Relaxed structures: P-4m2 AlGaAs2(112) [zincblende (110)] on P63/mmc WS2(0001)

2 cells of AlGaAs2(112) on 10 of WS2(0001), with [1-10] along [1-100]; the film is strained by −1.1% and −2.9% in the plane and +1.5% along its normal. The learned potential PET-MAD placed the film on the substrate, for up to three pairs of terminations. DFT then relaxed up to 6 Å on each side of the interface, with the rest of the substrate held and the rest of the film rigid, and the same atoms of each slab alone.

The strained slab of P-4m2 AlGaAs2(112) [zincblende (110)] alone (22 Al, 44 As and 22 Ga atoms), relaxed in r2SCAN+rVV10:
88
Lattice="0 5.4861 0 -15.837 0 0 0 0 34.56" pbc="T T F"
As -9.442 4.145 6.862
As -1.522 4.145 6.862
As -13.39 4.167 6.869
As -5.472 4.167 6.869
Al -15.381 5.327 7.555
Ga -11.407 5.337 7.559
Al -7.463 5.327 7.555
Ga -3.488 5.336 7.559
Al -13.397 3.029 9.049
Al -5.479 3.029 9.049
Ga -9.429 3.026 9.067
Ga -1.51 3.026 9.067
As -15.37 1.614 9.179
As -11.415 1.625 9.186
As -7.452 1.614 9.179
As -3.496 1.624 9.186
Ga -15.365 0.246 11.214
Ga -7.446 0.246 11.214
Al -11.414 0.252 11.208
Al -3.496 0.252 11.208
As -13.386 4.323 11.157
As -9.434 4.338 11.16
As -5.468 4.323 11.157
As -1.515 4.338 11.16
As -15.371 1.621 13.214
As -11.396 1.609 13.219
As -7.452 1.621 13.214
As -3.478 1.609 13.219
Ga -13.379 3.003 13.221
Al -9.428 3.014 13.213
Ga -5.46 3.003 13.221
Al -1.51 3.014 13.213
Al -15.374 0.271 15.244
Al -7.456 0.271 15.244
As -13.398 4.364 15.246
As -5.48 4.364 15.246
Ga -11.406 0.26 15.253
Ga -3.488 0.26 15.253
As -9.424 4.352 15.25
As -1.505 4.352 15.25
As -15.37 1.609 17.282
As -11.426 1.621 17.277
As -7.451 1.609 17.282
As -3.508 1.621 17.277
Al -13.402 3.014 17.276
Ga -9.434 3.003 17.284
Al -5.483 3.014 17.276
Ga -1.515 3.003 17.284
Ga -15.38 0.26 19.315
Al -11.43 0.271 19.307
Ga -7.461 0.26 19.315
Al -3.511 0.271 19.307
As -13.398 4.352 19.314
As -9.454 4.364 19.309
As -5.479 4.352 19.314
As -1.535 4.364 19.309
As -15.4 1.621 21.34
As -11.425 1.609 21.345
As -7.481 1.621 21.34
As -3.507 1.609 21.345
Ga -13.408 3.003 21.347
Al -9.457 3.014 21.339
Ga -5.489 3.003 21.347
Al -1.539 3.014 21.339
Al -15.385 0.256 23.344
Al -7.467 0.256 23.344
Ga -11.431 0.239 23.352
Ga -3.513 0.239 23.352
As -13.417 4.327 23.4
As -9.441 4.334 23.387
As -5.499 4.327 23.4
As -1.523 4.334 23.387
As -15.382 1.621 25.365
As -11.433 1.613 25.378
As -7.463 1.621 25.365
As -3.515 1.613 25.378
Al -13.401 3.025 25.507
Ga -9.454 3.018 25.487
Al -5.483 3.025 25.507
Ga -1.535 3.018 25.487
Ga -15.397 5.327 26.987
Al -11.418 5.323 27.005
Ga -7.479 5.327 26.987
Al -3.5 5.323 27.005
As -9.441 4.139 27.69
As -1.522 4.139 27.69
As -13.414 4.165 27.683
As -5.495 4.165 27.683
